Relaxed structures from a DFT study of an O vacancy holding one H in amorphous In-Ga-Zn oxide (In:Ga:Zn = 3:1:2)

They can include metastable forms and reference structures, such as a clean host or a free molecule. Learned potentials proposed many of the starting structures, and made any amorphous part.

A periodic cell (Ga12HIn36O95Zn24, charge +1), relaxed in r2SCAN:
168
Lattice="12.9662 0 0 0 12.9662 0 0 0 12.9662" pbc="T T T"
O 12.605 9.511 0.005
Ga 0.659 0.414 0.06
Zn 4.542 7.001 0.057
O 6.856 8.636 0.125
Ga 8.942 11.747 0.221
In 10.535 2.039 0.374
O 8.765 3.062 0.437
Zn 7.337 1.803 0.725
In 12.121 5.389 0.68
Zn 3.95 0.024 0.87
O 1.006 4.482 0.887
O 5.969 5.84 0.907
Zn 8.712 4.827 1.12
O 4.952 11.191 1.054
O 12.588 12.225 1.066
O 2.117 0.446 1.168
In 10.906 9.325 1.301
O 7.648 12.891 1.383
Zn 4.894 4.333 1.498
In 0.765 10.566 1.536
In 3.55 9.713 1.736
O 6.098 2.824 1.79
O 11.777 7.304 1.808
O 4.552 7.962 1.825
O 9.751 11.232 1.846
In 6.871 7.634 1.921
O 1.589 8.514 1.867
O 10.584 4.758 1.965
O 9.111 8.43 2.014
O 10.345 1.343 2.43
Ga 1.729 4.244 2.577
O 3.413 5.022 2.624
O 8.16 5.932 2.586
In 6.046 11.904 2.688
O 4.384 0.497 2.805
In 11.406 12.35 2.841
Zn 0.461 7.365 2.93
O 6.905 9.876 2.943
O 12.062 10.217 2.932
In 10.067 6.794 2.968
O 2.334 10.988 2.95
Zn 8.706 0.449 3.103
Zn 10.2 3.232 3.121
In 2.141 0.511 3.235
O 1.538 2.619 3.426
O 0.542 5.454 3.402
In 5.58 2.037 3.606
In 3.994 6.758 3.612
In 8.924 10.065 3.586
O 6.109 7.057 3.866
O 0.021 0.154 4.046
O 6.959 0.446 4.041
O 8.559 3.366 4.201
In 7.124 5.065 4.168
O 9.727 12.05 4.281
Zn 1.976 9.596 4.379
Zn 12.915 2.111 4.483
O 5.471 3.848 4.564
O 10.074 8.539 4.566
O 3.77 8.694 4.623
O 5.221 11.194 4.628
O 11.477 3.379 4.673
O 10.748 5.896 4.69
O 0.531 8.263 4.727
In 5.96 9.128 4.704
Ga 12.37 5.016 4.763
Zn 11.85 9.428 4.764
O 2.543 0.435 5.288
O 7.772 10.372 5.548
O 3.596 6.145 5.603
H 11.566 10.68 5.819
O 1.624 10.838 5.849
In 3.592 11.682 5.849
In 6.76 12.226 5.805
In 9.567 3.897 5.908
O 8.061 5.615 5.936
In 0.437 12.572 6.179
In 4.263 4.337 6.313
O 0.222 5.636 6.275
In 10.18 7.093 6.278
O 0.262 1.939 6.394
Ga 0.497 7.44 6.447
In 10.003 11.839 6.37
O 6.163 8.066 6.547
O 8.347 0.121 6.796
O 4.358 2.298 6.766
In 4.019 7.888 6.783
In 2.286 1.869 6.902
O 11.849 8.198 6.998
O 5.125 12.556 7.074
Ga 7.076 6.505 7.247
Zn 7.861 9.396 7.22
O 11.59 12.862 7.191
O 10.385 5.176 7.28
O 3.826 10.084 7.332
O 1.939 7.978 7.449
O 8.754 7.741 7.549
O 9.892 2.528 7.615
O 2.279 3.885 7.596
O 5.66 5.199 7.551
Zn 1.897 9.975 7.694
Zn 11.818 1.795 7.796
O 1.643 0.19 7.988
Zn 0.488 4.708 7.964
O 9.566 10.496 8.016
Ga 8.683 1.231 8.2
In 5.34 1.327 8.336
In 11.487 9.739 8.439
O 0.325 10.675 8.387
O 7.204 2.242 8.693
O 6.7 10.073 8.678
Ga 10.388 4.245 8.835
O 12.139 3.587 8.927
O 4.368 7.581 8.868
In 4.863 11.115 8.861
O 7.165 6.613 9.15
O 0.509 6.261 9.208
Zn 2.691 3.487 9.434
In 2.395 7.118 9.532
Zn 9.077 7.316 9.462
In 0.425 12.394 9.547
O 9.041 0.025 9.592
In 5.26 5.607 9.566
O 5.975 12.705 9.58
O 3.962 1.999 9.839
In 8.29 10.944 9.796
O 11.884 1.093 9.868
O 10.463 5.944 9.908
O 3.024 11.487 9.908
In 6.166 8.4 10.024
O 3.268 5.234 10.111
O 11.387 8.5 10.1
O 9.273 3.559 10.201
Ga 12.101 6.807 10.283
O 11.48 11.407 10.268
Ga 7.578 2.954 10.377
O 8.29 8.844 10.436
Ga 10.58 0.014 10.622
Zn 3.134 0.315 10.745
O 1.891 8.776 10.663
In 12.536 2.837 10.931
O 1.526 3.292 10.939
O 6.267 4.186 10.859
O 4.939 9.919 10.988
Ga 3.06 10.125 11.162
O 1.302 0.041 11.34
O 5.512 6.884 11.309
Zn 6.351 12.905 11.43
Zn 9.762 4.967 11.522
Zn 11.477 9.912 11.459
O 6.942 1.787 11.694
In 4.925 2.59 11.688
O 7.559 11.441 11.855
O 12.766 6.6 12.008
O 4.556 0.516 12.121
Zn 6.846 5.738 12.125
O 11.278 4.008 12.204
In 2.262 4.778 12.177
Zn 8.599 8.414 12.341
O 9.945 0.186 12.36
O 8.698 6.212 12.507
O 2.727 6.745 12.519
O 9.812 9.982 12.526
Zn 6.042 10.279 12.63
In 1.211 8.126 12.651
O 12.478 1.792 12.786
O 3.867 3.721 12.934
O 2.471 10.173 12.922

A periodic cell (Ga12HIn36O95Zn24, charge +1), relaxed in HSE06:
168
Lattice="12.9662 0 0 0 12.9662 0 0 0 12.9662" pbc="T T T"
O 12.603 9.504 0.012
Ga 0.674 0.41 0.059
Zn 4.53 6.997 0.061
O 6.861 8.635 0.156
Ga 8.944 11.745 0.218
In 10.547 2.002 0.386
O 8.801 3.033 0.5
Zn 7.341 1.805 0.717
In 12.116 5.386 0.674
Zn 3.955 0.028 0.882
O 0.998 4.498 0.904
O 5.956 5.841 0.906
Zn 8.737 4.831 1.116
O 4.952 11.184 1.069
O 12.62 12.219 1.077
O 2.122 0.468 1.181
In 10.907 9.324 1.304
O 7.64 12.879 1.374
Zn 4.879 4.326 1.488
In 0.766 10.547 1.536
In 3.542 9.706 1.718
O 6.083 2.813 1.776
O 11.764 7.302 1.808
O 4.542 7.968 1.84
O 1.577 8.507 1.845
O 9.751 11.247 1.847
In 6.859 7.614 1.925
O 10.595 4.769 1.97
O 9.124 8.436 2.027
O 10.368 1.323 2.438
Ga 1.724 4.267 2.591
O 3.415 5.025 2.642
O 8.161 5.934 2.59
In 6.037 11.894 2.696
O 4.392 0.505 2.821
In 11.428 12.338 2.841
Zn 0.449 7.377 2.928
O 12.059 10.216 2.92
O 2.336 10.955 2.934
In 10.065 6.795 2.966
O 6.912 9.886 2.964
Zn 8.727 0.381 3.074
Zn 10.197 3.225 3.12
In 2.146 0.556 3.238
O 1.528 2.636 3.425
O 0.548 5.47 3.424
In 5.617 2.027 3.59
In 4.011 6.755 3.622
In 8.925 10.055 3.588
O 6.113 7.057 3.862
O 0.03 0.158 4.04
O 6.97 0.426 4.031
O 8.567 3.381 4.208
In 7.135 5.063 4.169
O 9.748 12.009 4.287
Zn 1.991 9.604 4.39
Zn 12.905 2.119 4.48
O 5.504 3.82 4.567
O 10.069 8.549 4.576
O 3.779 8.677 4.641
O 5.215 11.194 4.63
O 11.474 3.398 4.675
O 10.745 5.923 4.69
O 0.532 8.279 4.729
In 5.955 9.132 4.703
Ga 12.357 5.033 4.765
Zn 11.842 9.431 4.755
O 2.549 0.451 5.286
O 3.632 6.131 5.607
O 7.754 10.366 5.552
H 11.59 10.678 5.848
O 1.644 10.869 5.85
In 6.77 12.22 5.795
In 9.556 3.893 5.912
O 8.034 5.593 5.944
In 3.606 11.71 5.85
In 0.446 12.591 6.168
In 4.295 4.33 6.307
O 0.205 5.651 6.279
In 10.188 7.101 6.282
O 0.257 1.929 6.385
Ga 0.494 7.45 6.442
In 10.016 11.826 6.374
O 6.152 8.065 6.537
O 8.359 0.096 6.788
O 4.331 2.312 6.786
In 4.017 7.89 6.776
In 2.268 1.879 6.908
O 11.848 8.196 7.006
O 5.147 12.573 7.057
Ga 7.059 6.504 7.239
Zn 7.854 9.392 7.221
O 11.599 12.851 7.172
O 10.36 5.173 7.272
O 3.838 10.107 7.325
O 1.941 7.99 7.434
O 8.747 7.731 7.531
O 9.876 2.515 7.6
O 2.254 3.87 7.613
O 5.654 5.194 7.567
Zn 1.905 9.994 7.683
Zn 11.805 1.789 7.786
O 1.625 0.202 7.989
Zn 0.48 4.717 7.969
O 9.59 10.486 8.022
Ga 8.676 1.212 8.187
In 5.318 1.335 8.332
In 11.508 9.738 8.437
O 0.338 10.669 8.425
O 7.194 2.213 8.681
O 6.712 10.087 8.696
Ga 10.383 4.254 8.829
O 12.119 3.587 8.928
O 4.358 7.589 8.854
In 4.87 11.115 8.852
O 7.142 6.637 9.137
O 0.504 6.278 9.206
Zn 9.059 7.309 9.446
Zn 2.691 3.504 9.452
In 2.389 7.12 9.508
In 0.422 12.403 9.55
O 9.037 0.003 9.582
In 5.246 5.626 9.566
O 5.902 12.729 9.585
O 3.957 2.011 9.846
In 8.32 10.912 9.8
O 11.879 1.095 9.867
O 10.463 5.954 9.902
O 3.046 11.466 9.914
In 6.16 8.404 10.017
O 3.263 5.26 10.108
O 11.401 8.511 10.094
O 9.244 3.581 10.173
Ga 7.556 2.968 10.343
Ga 12.099 6.817 10.283
O 11.486 11.417 10.28
O 8.285 8.834 10.441
Ga 10.575 0.013 10.614
O 1.919 8.744 10.681
Zn 3.159 0.292 10.752
O 6.248 4.19 10.834
In 12.524 2.835 10.929
O 1.49 3.345 10.938
O 4.951 9.905 10.994
Ga 3.074 10.104 11.161
O 1.311 0.044 11.334
O 5.508 6.898 11.303
Zn 6.371 12.921 11.41
Zn 9.772 4.958 11.504
Zn 11.48 9.914 11.462
O 6.944 1.812 11.68
In 4.925 2.587 11.678
O 7.567 11.44 11.841
O 12.745 6.61 12.013
O 4.57 0.528 12.134
Zn 6.828 5.74 12.121
O 11.279 4 12.205
In 2.254 4.777 12.194
O 9.942 0.181 12.35
Zn 8.589 8.422 12.35
O 8.687 6.175 12.502
O 9.815 9.977 12.539
O 2.708 6.726 12.562
In 1.205 8.116 12.649
Zn 6.049 10.277 12.635
O 12.471 1.769 12.767
O 3.869 3.724 12.909
O 2.477 10.166 12.914

A periodic cell (Ga12HIn36O95Zn24, charge +1), relaxed in r2SCAN:
168
Lattice="12.9662 0 0 0 12.9662 0 0 0 12.9662" pbc="T T T"
Ga 0.658 0.451 0.049
O 2.437 10.091 0.022
Zn 4.496 7.041 0.103
O 12.628 9.512 0.079
O 7.047 8.718 0.237
Ga 8.898 11.835 0.215
In 10.506 2.092 0.264
O 8.745 3.126 0.294
In 12.178 5.347 0.593
Zn 7.311 1.882 0.703
Zn 3.942 0.227 0.784
O 1.019 4.386 0.868
O 5.988 5.957 0.968
O 4.959 11.346 0.993
O 2.113 0.661 1.119
Zn 8.617 4.806 1.095
O 12.604 12.27 1.068
In 10.887 9.385 1.348
O 7.662 0.027 1.388
Zn 4.923 4.421 1.53
In 0.782 10.63 1.585
O 11.832 7.284 1.686
O 6.163 2.932 1.84
O 4.592 8.098 1.843
In 3.608 9.869 1.781
O 9.753 11.275 1.789
O 10.605 4.712 1.897
In 6.866 7.714 1.986
O 10.312 1.448 2.321
O 1.642 8.686 2.257
O 9.329 8.52 2.515
Ga 1.736 4.265 2.575
O 3.403 5.079 2.635
O 8.181 5.95 2.559
O 4.358 0.652 2.744
In 6.028 12.047 2.654
In 10.15 6.628 2.783
In 11.338 12.471 2.776
Zn 0.452 7.319 2.916
O 6.933 10.005 2.943
O 12.065 10.312 2.946
O 2.385 11.221 2.902
Zn 8.635 0.684 3.144
Zn 10.276 3.244 3.129
In 2.139 0.577 3.189
O 0.479 5.431 3.358
O 1.577 2.682 3.524
In 4.014 6.818 3.608
In 8.916 10.311 3.639
In 5.494 2.172 3.654
O 12.916 0.303 3.949
O 6.145 7.133 3.898
O 6.875 0.58 4.054
O 8.591 3.368 4.184
In 7.161 5.132 4.188
Zn 1.923 9.434 4.202
O 9.659 12.322 4.22
O 5.452 4.029 4.513
O 5.147 11.279 4.521
Zn 0.016 2.22 4.618
O 3.786 8.766 4.6
O 11.475 3.477 4.732
O 10.897 6.318 4.655
In 5.949 9.235 4.695
Zn 11.943 9.372 4.675
Ga 12.341 5.131 4.789
O 0.421 8.137 4.773
O 2.408 0.36 5.288
O 10.224 9.776 5.252
O 3.52 6.226 5.578
O 7.61 10.502 5.617
O 1.398 10.67 5.609
In 3.454 11.589 5.69
In 6.575 12.367 5.815
In 0.323 12.5 5.932
In 9.501 3.662 5.979
O 8.082 5.612 5.987
In 4.146 4.377 6.285
O 0.218 5.618 6.311
In 9.757 11.636 6.289
In 10.102 6.93 6.444
O 0.273 1.712 6.528
O 4.384 2.308 6.49
Ga 0.406 7.426 6.549
O 6.116 8.123 6.536
O 8.242 0.061 6.819
In 3.946 7.963 6.761
In 2.357 1.694 6.999
O 11.5 12.463 7.026
O 4.918 12.622 7.016
O 11.725 8.113 7.082
O 10.396 5.003 7.229
Ga 6.951 6.511 7.242
O 3.695 10.138 7.231
Zn 7.716 9.41 7.251
O 1.849 8.119 7.443
O 2.29 3.818 7.537
O 5.541 5.267 7.52
O 9.93 2.324 7.591
O 8.654 7.747 7.555
Zn 1.705 10.171 7.566
Zn 11.745 1.505 7.776
O 1.388 12.242 7.78
Zn 0.562 4.648 7.968
O 9.44 10.442 8.12
Ga 8.621 1.129 8.23
In 5.175 1.544 8.347
In 11.36 9.71 8.444
H 0.173 10.129 8.398
O 7.235 2.232 8.701
O 6.544 10.131 8.714
In 4.727 11.245 8.727
O 4.296 7.638 8.827
O 12.186 3.574 8.934
Ga 10.459 4.213 8.865
O 3.039 1.319 8.956
O 0.42 6.328 9.062
O 7.045 6.6 9.146
Zn 2.775 3.42 9.427
In 2.321 7.182 9.435
Zn 8.925 7.268 9.474
O 5.768 12.839 9.546
In 5.223 5.415 9.636
In 0.506 12.312 9.598
O 9.061 12.902 9.605
O 4.749 3.215 9.659
O 11.943 1.005 9.756
O 10.404 5.944 9.846
In 8.181 10.902 9.833
O 2.957 11.374 9.934
In 5.989 8.383 9.981
O 11.33 8.496 10.14
O 9.378 3.469 10.19
O 3.117 5.382 10.156
Ga 12.06 6.805 10.224
O 11.636 11.351 10.231
Ga 7.63 2.979 10.369
O 8.152 8.817 10.421
Zn 3.101 0.311 10.631
Ga 10.633 12.912 10.576
O 1.873 8.745 10.717
In 12.613 2.82 10.863
O 1.618 3.232 10.966
O 6.625 4.361 11.061
O 4.922 9.866 11.144
Ga 3.075 10.072 11.226
O 5.424 6.881 11.342
O 1.31 12.913 11.38
Zn 6.275 12.954 11.361
Zn 9.732 4.946 11.503
Zn 11.517 9.877 11.494
O 6.967 1.781 11.675
In 5.052 2.783 11.683
O 12.813 6.564 11.916
O 7.516 11.5 11.865
O 4.463 0.722 11.983
O 11.307 4.016 12.135
In 2.277 4.824 12.147
Zn 6.898 5.934 12.186
Zn 8.666 8.379 12.25
O 9.983 0.168 12.304
O 8.81 6.292 12.537
O 9.837 9.941 12.521
O 12.42 1.743 12.646
In 1.183 8.129 12.651
Zn 6.079 10.267 12.682
O 3.947 3.873 12.924
O 2.63 6.732 12.899

A periodic cell (Ga12HIn36O95Zn24, charge +1), relaxed in HSE06:
168
Lattice="12.9662 0 0 0 12.9662 0 0 0 12.9662" pbc="T T T"
Ga 0.675 0.448 0.041
O 2.434 10.062 0.015
Zn 4.476 7.044 0.084
O 12.634 9.504 0.085
Ga 8.888 11.855 0.234
In 10.522 2.079 0.273
O 8.776 3.119 0.336
O 7.079 8.713 0.294
In 12.185 5.354 0.593
Zn 7.319 1.895 0.691
Zn 3.939 0.227 0.784
O 1.025 4.41 0.873
O 5.969 5.952 0.955
O 4.959 11.339 1.014
O 2.116 0.685 1.121
Zn 8.65 4.827 1.094
O 12.633 12.273 1.079
O 7.652 0.029 1.389
In 10.898 9.404 1.359
Zn 4.906 4.416 1.519
In 0.788 10.62 1.581
O 11.838 7.272 1.688
O 6.14 2.922 1.817
O 4.572 8.098 1.84
In 3.596 9.866 1.769
O 9.762 11.298 1.791
O 10.616 4.732 1.901
In 6.816 7.671 1.983
O 10.339 1.447 2.323
O 1.648 8.705 2.299
Ga 1.74 4.27 2.58
O 8.187 5.971 2.566
O 9.414 8.551 2.584
O 3.405 5.087 2.651
In 6.016 12.045 2.665
O 4.365 0.662 2.756
In 10.16 6.64 2.792
In 11.365 12.472 2.781
Zn 0.446 7.329 2.923
O 12.076 10.327 2.937
O 2.393 11.24 2.864
O 6.952 10.034 2.967
Zn 8.649 0.634 3.108
Zn 10.286 3.249 3.114
In 2.15 0.571 3.188
O 0.492 5.435 3.373
O 1.591 2.679 3.514
In 5.523 2.175 3.633
In 4.016 6.824 3.616
In 8.928 10.324 3.658
O 6.134 7.14 3.894
O 12.94 0.288 3.962
O 6.88 0.578 4.046
O 8.624 3.408 4.209
In 7.192 5.15 4.21
Zn 1.924 9.435 4.209
O 9.674 12.325 4.213
O 5.505 4.016 4.516
O 5.145 11.281 4.521
Zn 0.045 2.199 4.621
O 3.794 8.762 4.603
O 11.501 3.455 4.728
O 10.877 6.277 4.655
In 5.953 9.245 4.689
Zn 11.93 9.39 4.66
Ga 12.341 5.128 4.784
O 0.394 8.149 4.79
O 2.422 0.373 5.305
O 10.244 9.841 5.282
O 3.556 6.232 5.585
O 7.6 10.502 5.616
O 1.436 10.706 5.592
In 3.473 11.606 5.69
In 6.591 12.364 5.795
In 9.587 3.544 5.966
O 8.06 5.73 5.976
In 0.357 12.511 5.96
In 4.187 4.397 6.282
O 0.212 5.603 6.307
In 9.783 11.671 6.295
In 10.021 6.847 6.432
O 0.315 1.716 6.544
O 4.401 2.34 6.5
O 6.1 8.154 6.534
Ga 0.368 7.413 6.551
O 8.245 0.054 6.81
In 3.934 7.985 6.753
In 2.385 1.76 6.97
O 4.946 12.631 6.996
O 11.501 12.551 6.967
O 11.657 7.995 7.083
O 10.319 4.941 7.227
Ga 6.921 6.555 7.243
O 3.703 10.153 7.215
Zn 7.72 9.432 7.258
O 1.821 8.124 7.43
O 2.307 3.848 7.536
O 5.55 5.275 7.535
Zn 1.701 10.16 7.548
O 9.929 2.272 7.595
O 8.679 7.786 7.58
Zn 11.756 1.49 7.776
O 1.322 12.142 7.848
Zn 0.562 4.651 7.972
O 9.437 10.472 8.13
Ga 8.605 1.101 8.238
H 0.007 10.142 8.247
In 5.167 1.549 8.342
In 11.287 9.596 8.396
O 7.231 2.216 8.694
O 6.541 10.136 8.747
In 4.748 11.258 8.69
O 4.281 7.661 8.81
O 3.031 1.313 8.914
O 12.173 3.579 8.942
Ga 10.448 4.205 8.876
O 0.43 6.328 9.075
O 7.024 6.63 9.138
Zn 2.779 3.428 9.423
In 2.325 7.182 9.42
Zn 8.906 7.269 9.476
O 5.746 12.857 9.536
In 5.221 5.413 9.636
In 0.429 12.316 9.631
O 9.037 12.887 9.621
O 4.743 3.204 9.662
O 11.917 1.011 9.772
O 10.398 5.931 9.842
In 8.188 10.879 9.854
In 5.974 8.38 9.986
O 3.053 11.354 9.952
O 3.128 5.395 10.15
O 11.321 8.479 10.139
O 9.364 3.457 10.185
Ga 12.053 6.792 10.218
Ga 7.614 2.976 10.35
O 11.608 11.369 10.285
O 8.143 8.814 10.444
Zn 3.111 0.287 10.595
Ga 10.605 12.918 10.594
O 1.885 8.749 10.69
In 12.605 2.824 10.864
O 1.592 3.275 10.947
O 6.617 4.359 11.033
O 4.936 9.784 11.225
Ga 3.107 10.05 11.228
O 5.419 6.869 11.329
Zn 6.278 12.962 11.344
O 1.318 12.9 11.367
Zn 9.74 4.924 11.499
Zn 11.501 9.864 11.494
O 6.957 1.797 11.671
In 5.042 2.772 11.674
O 12.787 6.574 11.915
O 7.521 11.5 11.875
O 4.458 0.728 11.978
O 11.318 4.01 12.147
In 2.279 4.828 12.142
Zn 6.881 5.918 12.177
O 9.96 0.186 12.315
Zn 8.665 8.368 12.268
O 8.797 6.261 12.528
O 12.418 1.721 12.624
In 1.169 8.134 12.598
O 9.847 9.912 12.55
Zn 6.102 10.255 12.717
O 3.948 3.882 12.895
O 2.604 6.74 12.872

A periodic cell (Ga12HIn36O95Zn24, charge +1), relaxed in r2SCAN:
168
Lattice="12.9662 0 0 0 12.9662 0 0 0 12.9662" pbc="T T T"
Ga 0.672 0.444 0.085
Zn 4.532 6.989 0.062
O 6.866 8.646 0.139
Ga 8.958 11.756 0.21
In 10.528 2.048 0.376
O 8.763 3.07 0.464
Zn 7.34 1.802 0.731
In 12.126 5.396 0.665
Zn 3.96 0.032 0.893
O 0.995 4.455 0.888
O 5.968 5.839 0.915
Zn 8.719 4.84 1.127
O 4.966 11.193 1.052
O 12.609 12.232 1.062
O 2.135 0.51 1.181
In 10.921 9.34 1.28
O 7.66 12.891 1.378
Zn 4.886 4.332 1.497
In 0.769 10.562 1.523
In 3.56 9.713 1.716
O 6.087 2.82 1.781
O 11.786 7.313 1.781
O 4.552 7.957 1.83
O 1.588 8.519 1.841
O 9.761 11.239 1.837
In 6.873 7.638 1.928
O 10.596 4.767 1.965
O 9.136 8.449 2.031
O 10.356 1.349 2.434
Ga 1.714 4.233 2.586
O 3.407 4.996 2.639
O 8.172 5.948 2.592
In 6.063 11.89 2.686
O 4.384 0.489 2.828
In 11.405 12.34 2.825
Zn 0.459 7.375 2.913
O 12.074 10.221 2.933
O 2.347 10.979 2.937
In 10.087 6.809 2.956
O 6.926 9.865 2.953
Zn 8.716 0.449 3.102
Zn 10.205 3.242 3.119
In 2.147 0.523 3.243
O 0.53 5.461 3.378
O 1.511 2.626 3.484
In 5.593 2.028 3.598
In 4.002 6.736 3.615
In 8.949 10.076 3.606
O 6.112 7.039 3.869
O 0.03 0.131 4.003
O 6.964 0.434 4.029
O 8.568 3.373 4.197
In 7.129 5.064 4.166
Zn 2.027 9.556 4.345
O 9.732 12.062 4.294
Zn 12.865 2.062 4.491
O 5.495 3.82 4.584
O 10.124 8.599 4.603
O 3.805 8.66 4.633
O 5.22 11.182 4.621
O 11.485 3.379 4.688
Ga 12.366 5.021 4.743
O 10.743 5.902 4.676
O 0.571 8.25 4.7
In 5.979 9.119 4.711
Zn 11.91 9.483 4.816
O 2.503 0.388 5.298
O 3.594 6.107 5.605
O 7.766 10.386 5.554
In 6.734 12.226 5.801
In 9.562 3.917 5.91
O 8.06 5.606 5.943
O 1.709 10.741 5.852
In 3.607 11.657 5.86
In 0.414 12.403 6.085
O 0.251 5.607 6.248
O 11.816 10.933 6.17
In 4.257 4.298 6.305
In 10.192 7.11 6.265
O 0.078 1.643 6.409
Ga 0.542 7.411 6.403
In 9.966 11.946 6.409
O 6.177 8.055 6.549
O 8.261 0.186 6.799
O 4.259 2.277 6.791
In 4.045 7.859 6.782
In 2.171 1.778 6.914
O 11.893 8.144 6.958
O 5.106 12.562 7.08
Zn 7.886 9.422 7.229
H 11.03 0.237 7.308
O 10.41 5.197 7.269
Ga 7.083 6.501 7.254
O 1.972 7.933 7.431
O 3.868 10.062 7.359
O 5.645 5.19 7.547
O 8.763 7.754 7.537
O 9.837 2.58 7.638
O 2.133 3.768 7.597
Zn 1.939 9.94 7.706
O 1.537 0.043 7.932
Zn 11.753 1.815 7.879
Zn 0.432 4.731 7.974
O 9.556 10.54 8.029
Ga 8.64 1.262 8.215
In 5.31 1.341 8.337
In 11.541 9.786 8.256
O 0.448 10.494 8.645
O 7.163 2.272 8.71
O 6.717 10.089 8.689
Ga 10.35 4.283 8.836
O 12.095 3.594 8.927
O 4.382 7.572 8.871
In 4.874 11.118 8.877
O 7.175 6.611 9.147
O 0.498 6.269 9.205
Zn 2.667 3.471 9.422
Zn 9.117 7.375 9.447
In 2.396 7.108 9.509
O 9.034 0.057 9.599
In 5.262 5.609 9.566
In 0.53 12.29 9.645
O 5.931 12.736 9.595
O 11.915 1.084 9.819
In 8.327 10.935 9.805
O 3.949 2.007 9.862
O 10.453 5.959 9.908
O 3.023 11.508 9.941
In 6.172 8.399 10.014
O 11.327 8.526 9.975
O 3.26 5.221 10.079
O 9.259 3.586 10.214
Ga 12.083 6.859 10.246
O 11.5 11.443 10.257
Ga 7.569 2.979 10.387
O 8.281 8.844 10.45
Ga 10.593 0.033 10.608
O 1.946 8.738 10.692
Zn 3.187 0.317 10.8
In 12.519 2.841 10.923
O 1.503 3.305 10.933
O 6.258 4.204 10.879
O 4.954 9.929 10.982
Ga 3.078 10.117 11.169
O 5.506 6.894 11.314
O 1.345 0.091 11.378
Zn 11.462 9.886 11.378
Zn 6.384 12.922 11.426
Zn 9.766 4.996 11.526
O 6.955 1.804 11.701
In 4.936 2.6 11.7
O 7.574 11.448 11.848
O 12.728 6.633 11.983
Zn 6.847 5.757 12.132
O 4.597 0.529 12.158
O 11.27 4.013 12.204
In 2.255 4.764 12.176
O 9.952 0.201 12.349
Zn 8.605 8.416 12.349
O 8.699 6.227 12.522
O 9.823 9.988 12.506
O 2.709 6.716 12.565
In 1.201 8.118 12.642
Zn 6.059 10.287 12.622
O 12.46 1.785 12.763
O 3.858 3.717 12.939
O 12.602 9.528 12.924
O 2.478 10.201 12.92
